Relaxed structures from a DFT study of CH3CH(CH3)NCCH2 adsorbed on Si-terminated CoSi2(111)

They can include metastable forms and reference structures, such as a clean host or a free molecule. Learned potentials proposed many of the starting structures, and made any amorphous part.

A slab (C5Co36H9NSi72), relaxed in rev-vdW-DF2 with the first 54 atoms held:
123
Lattice="11.3475 0 0 -5.6737 9.8272 0 0 0 30" pbc="T T F"
Si 0 2.184 6
Si 3.783 2.184 6
Si 7.565 2.184 6
Si -1.891 5.46 6
Si 1.891 5.46 6
Si 5.674 5.46 6
Si -3.782 8.735 6
Si 0 8.735 6
Si 3.783 8.735 6
Co 1.891 1.092 6.772
Co 5.674 1.092 6.772
Co 9.456 1.092 6.772
Co 0 4.368 6.772
Co 3.783 4.368 6.772
Co 7.565 4.368 6.772
Co -1.891 7.643 6.772
Co 1.891 7.643 6.772
Co 5.674 7.643 6.772
Si 0 0 7.544
Si 3.783 0 7.544
Si 7.565 0 7.544
Si -1.891 3.276 7.544
Si 1.891 3.276 7.544
Si 5.674 3.276 7.544
Si -3.783 6.552 7.544
Si 0 6.552 7.544
Si 3.783 6.552 7.544
Si 1.891 1.092 9.088
Si 5.674 1.092 9.088
Si 9.456 1.092 9.088
Si 0 4.368 9.088
Si 3.783 4.368 9.088
Si 7.565 4.368 9.088
Si -1.891 7.643 9.088
Si 1.891 7.643 9.088
Si 5.674 7.643 9.088
Co 0 0 9.861
Co 3.783 0 9.861
Co 7.565 0 9.861
Co -1.891 3.276 9.861
Co 1.891 3.276 9.861
Co 5.674 3.276 9.861
Co -3.783 6.552 9.861
Co 0 6.552 9.861
Co 3.783 6.552 9.861
Si 0 2.184 10.633
Si 3.783 2.184 10.633
Si 7.565 2.184 10.633
Si -1.891 5.46 10.633
Si 1.891 5.46 10.633
Si 5.674 5.46 10.633
Si -3.782 8.735 10.633
Si 0 8.735 10.633
Si 3.783 8.735 10.633
Si -1.863 3.26 12.191
Si 1.913 3.26 12.189
Si 5.701 3.258 12.189
Si -3.749 6.534 12.195
Si 0.022 6.537 12.183
Si 3.808 6.534 12.191
Si -5.646 9.801 12.191
Si -1.867 9.806 12.184
Si 1.914 9.805 12.195
Co 0.021 2.16 12.926
Co 3.803 2.17 12.942
Co 7.592 2.171 12.936
Co -1.864 5.438 12.943
Co 1.913 5.449 12.942
Co 5.697 5.443 12.939
Co -3.761 8.718 12.945
Co 3.806 8.715 12.94
Co 0.02 8.718 12.957
Si 1.913 1.075 13.699
Si 5.691 1.079 13.681
Si 9.474 1.076 13.707
Si 0.022 4.353 13.694
Si 3.803 4.36 13.701
Si 7.589 4.359 13.715
Si -1.874 7.625 13.717
Si 1.903 7.63 13.711
Si 5.694 7.63 13.716
Si 0.02 2.163 15.233
Si 7.589 2.182 15.248
Si 5.689 5.445 15.248
Si 3.791 2.199 15.252
Si 1.921 5.436 15.254
Si -1.85 5.458 15.27
Si -3.761 8.722 15.268
Si -0.018 8.703 15.281
Si 3.793 8.716 15.252
Co 1.904 1.078 15.998
Co 5.684 1.089 15.964
Co 9.477 1.08 16.012
Co 0.027 4.338 15.984
Co 3.806 4.369 16.012
Co 7.595 4.36 16.025
Co 1.884 7.625 16.016
Co 5.683 7.638 16.027
Co -1.906 7.617 16.072
Si 1.907 9.822 16.621
Si 0.005 -0.001 16.684
Si 3.786 0.063 16.721
Si -1.869 3.256 16.676
Si 1.903 3.26 16.673
Si 5.692 3.269 16.673
Si 7.523 6.519 16.668
Si 3.784 6.552 16.693
Si 0.061 6.482 16.792
C -1.528 7.856 17.931
N -1.626 9.111 18.356
C -0.781 6.773 18.576
H -1.363 5.846 18.691
H 5.972 1.101 19.251
H 3.485 1.75 19.351
H -0.179 6.998 19.467
H 0.8 9.263 19.625
C -1.359 9.604 19.723
C 5.763 0.232 19.893
H 2.287 0.558 19.913
C 3.325 0.898 20.032
H -1.554 8.749 20.395
H 5.943 0.521 20.939
H 3.467 1.255 21.062

A slab (C5Co36H9NSi72), relaxed in rev-vdW-DF2 with the first 54 atoms held:
123
Lattice="11.3475 0 0 -5.6737 9.8272 0 0 0 30" pbc="T T F"
Si 0 2.184 6
Si 3.783 2.184 6
Si 7.565 2.184 6
Si -1.891 5.46 6
Si 1.891 5.46 6
Si 5.674 5.46 6
Si -3.782 8.735 6
Si 0 8.735 6
Si 3.783 8.735 6
Co 1.891 1.092 6.772
Co 5.674 1.092 6.772
Co 9.456 1.092 6.772
Co 0 4.368 6.772
Co 3.783 4.368 6.772
Co 7.565 4.368 6.772
Co -1.891 7.643 6.772
Co 1.891 7.643 6.772
Co 5.674 7.643 6.772
Si 0 0 7.544
Si 3.783 0 7.544
Si 7.565 0 7.544
Si -1.891 3.276 7.544
Si 1.891 3.276 7.544
Si 5.674 3.276 7.544
Si -3.783 6.552 7.544
Si 0 6.552 7.544
Si 3.783 6.552 7.544
Si 1.891 1.092 9.088
Si 5.674 1.092 9.088
Si 9.456 1.092 9.088
Si 0 4.368 9.088
Si 3.783 4.368 9.088
Si 7.565 4.368 9.088
Si -1.891 7.643 9.088
Si 1.891 7.643 9.088
Si 5.674 7.643 9.088
Co 0 0 9.861
Co 3.783 0 9.861
Co 7.565 0 9.861
Co -1.891 3.276 9.861
Co 1.891 3.276 9.861
Co 5.674 3.276 9.861
Co -3.783 6.552 9.861
Co 0 6.552 9.861
Co 3.783 6.552 9.861
Si 0 2.184 10.633
Si 3.783 2.184 10.633
Si 7.565 2.184 10.633
Si -1.891 5.46 10.633
Si 1.891 5.46 10.633
Si 5.674 5.46 10.633
Si -3.782 8.735 10.633
Si 0 8.735 10.633
Si 3.783 8.735 10.633
Si -1.857 3.259 12.194
Si 1.915 3.262 12.183
Si 5.7 3.259 12.191
Si -3.755 6.525 12.191
Si 0.025 6.53 12.184
Si 3.806 6.529 12.194
Si -5.644 9.811 12.191
Si -1.868 9.811 12.189
Si 1.92 9.81 12.189
Co 0.029 2.162 12.942
Co 3.806 2.174 12.942
Co 7.59 2.169 12.938
Co -1.869 5.443 12.945
Co 5.697 5.44 12.941
Co -3.76 8.71 12.927
Co 0.022 8.721 12.943
Co 3.811 8.721 12.937
Co 1.913 5.442 12.957
Si 1.915 1.077 13.691
Si 5.696 1.083 13.699
Si 9.481 1.083 13.713
Si 0.018 4.349 13.715
Si 3.795 4.355 13.711
Si 7.586 4.356 13.716
Si -1.868 7.626 13.703
Si 1.909 7.63 13.684
Si 5.693 7.627 13.71
Si 7.583 2.172 15.245
Si -3.76 8.711 15.233
Si 3.81 8.729 15.249
Si 0.044 2.181 15.267
Si 3.815 2.16 15.254
Si -1.868 5.447 15.268
Si 1.877 5.427 15.281
Si 5.685 5.442 15.255
Si 0.011 8.748 15.254
Co 1.922 1.058 15.979
Co 5.699 1.092 16.009
Co 9.49 1.085 16.021
Co 3.779 4.35 16.015
Co 7.577 4.363 16.027
Co -1.876 7.628 16.005
Co 1.902 7.638 15.967
Co 5.695 7.63 16.016
Co -0.014 4.342 16.069
Si 3.795 6.548 16.641
Si 9.416 3.243 16.668
Si 5.679 3.275 16.692
Si -3.775 6.55 16.688
Si 0.005 6.611 16.727
Si -5.649 9.807 16.673
Si -1.876 9.812 16.675
Si 1.915 9.825 16.658
Si 1.956 3.203 16.778
C 0.368 4.573 17.924
N 0.269 5.825 18.358
C 1.128 3.491 18.56
H 0.548 2.565 18.69
H 1.455 8.165 19.154
H 1.735 3.724 19.447
H -0.312 8.26 19.381
C 0.521 6.287 19.74
C 0.615 7.806 19.767
H 1.487 5.86 20.066
H -1.565 6.183 20.318
H -0.666 4.67 20.604
C -0.599 5.767 20.643
H 0.764 8.154 20.798
H -0.419 6.069 21.685

A slab (C5Co36H9NSi72), relaxed in rev-vdW-DF2 with the first 54 atoms held:
123
Lattice="11.3475 0 0 -5.6737 9.8272 0 0 0 30" pbc="T T F"
Si 0 2.184 6
Si 3.783 2.184 6
Si 7.565 2.184 6
Si -1.891 5.46 6
Si 1.891 5.46 6
Si 5.674 5.46 6
Si -3.782 8.735 6
Si 0 8.735 6
Si 3.783 8.735 6
Co 1.891 1.092 6.772
Co 5.674 1.092 6.772
Co 9.456 1.092 6.772
Co 0 4.368 6.772
Co 3.783 4.368 6.772
Co 7.565 4.368 6.772
Co -1.891 7.643 6.772
Co 1.891 7.643 6.772
Co 5.674 7.643 6.772
Si 0 0 7.544
Si 3.783 0 7.544
Si 7.565 0 7.544
Si -1.891 3.276 7.544
Si 1.891 3.276 7.544
Si 5.674 3.276 7.544
Si -3.783 6.552 7.544
Si 0 6.552 7.544
Si 3.783 6.552 7.544
Si 1.891 1.092 9.088
Si 5.674 1.092 9.088
Si 9.456 1.092 9.088
Si 0 4.368 9.088
Si 3.783 4.368 9.088
Si 7.565 4.368 9.088
Si -1.891 7.643 9.088
Si 1.891 7.643 9.088
Si 5.674 7.643 9.088
Co 0 0 9.861
Co 3.783 0 9.861
Co 7.565 0 9.861
Co -1.891 3.276 9.861
Co 1.891 3.276 9.861
Co 5.674 3.276 9.861
Co -3.783 6.552 9.861
Co 0 6.552 9.861
Co 3.783 6.552 9.861
Si 0 2.184 10.633
Si 3.783 2.184 10.633
Si 7.565 2.184 10.633
Si -1.891 5.46 10.633
Si 1.891 5.46 10.633
Si 5.674 5.46 10.633
Si -3.782 8.735 10.633
Si 0 8.735 10.633
Si 3.783 8.735 10.633
Si 1.919 3.249 12.191
Si -1.868 3.253 12.194
Si 5.699 3.254 12.184
Si -3.754 6.534 12.189
Si 0.03 6.535 12.191
Si 3.806 6.535 12.189
Si -5.647 9.81 12.191
Si -1.856 9.81 12.194
Si 1.915 9.813 12.183
Co 0.024 2.164 12.942
Co 3.805 2.167 12.945
Co -1.863 5.446 12.937
Co 1.914 5.434 12.927
Co 5.696 5.445 12.943
Co -3.758 8.72 12.938
Co 0.029 8.714 12.942
Co 3.806 8.725 12.942
Co 7.587 2.166 12.957
Si 1.913 1.08 13.716
Si 5.692 1.073 13.715
Si 9.469 1.079 13.711
Si 0.02 4.351 13.71
Si 3.806 4.35 13.703
Si 7.583 4.354 13.683
Si -1.866 7.635 13.713
Si 1.915 7.628 13.691
Si 5.696 7.635 13.699
Si 1.914 5.435 15.233
Si -1.863 5.454 15.249
Si -3.764 8.723 15.245
Si 0.011 2.166 15.255
Si 3.806 2.172 15.268
Si 7.551 2.151 15.28
Si 5.685 5.473 15.254
Si 0.044 8.733 15.267
Si 3.815 8.711 15.254
Co 1.904 1.087 16.027
Co 9.453 1.074 16.015
Co 0.022 4.354 16.016
Co 3.798 4.353 16.006
Co 7.577 4.362 15.966
Co -1.857 7.636 16.021
Co 1.922 7.609 15.979
Co 5.699 7.644 16.009
Co 5.661 1.066 16.07
Si -1.878 3.272 16.64
Si 0.005 -0.001 16.692
Si 1.899 3.274 16.688
Si 5.679 3.336 16.726
Si -3.759 6.55 16.657
Si 0.025 6.532 16.673
Si 3.798 6.536 16.675
Si -1.931 9.794 16.668
Si 1.956 9.753 16.779
C 6.044 1.298 17.925
N 5.947 2.551 18.357
C 6.8 0.214 18.561
H 0.544 9.117 18.689
H 7.216 4.845 19.174
H 5.449 5.017 19.345
H 7.407 0.444 19.448
C 6.186 3.013 19.741
C 6.344 4.527 19.762
H 7.123 2.547 20.094
H 4.081 2.993 20.261
H 4.915 1.451 20.585
C 5.022 2.545 20.617
H 6.474 4.875 20.796
H 5.183 2.849 21.661
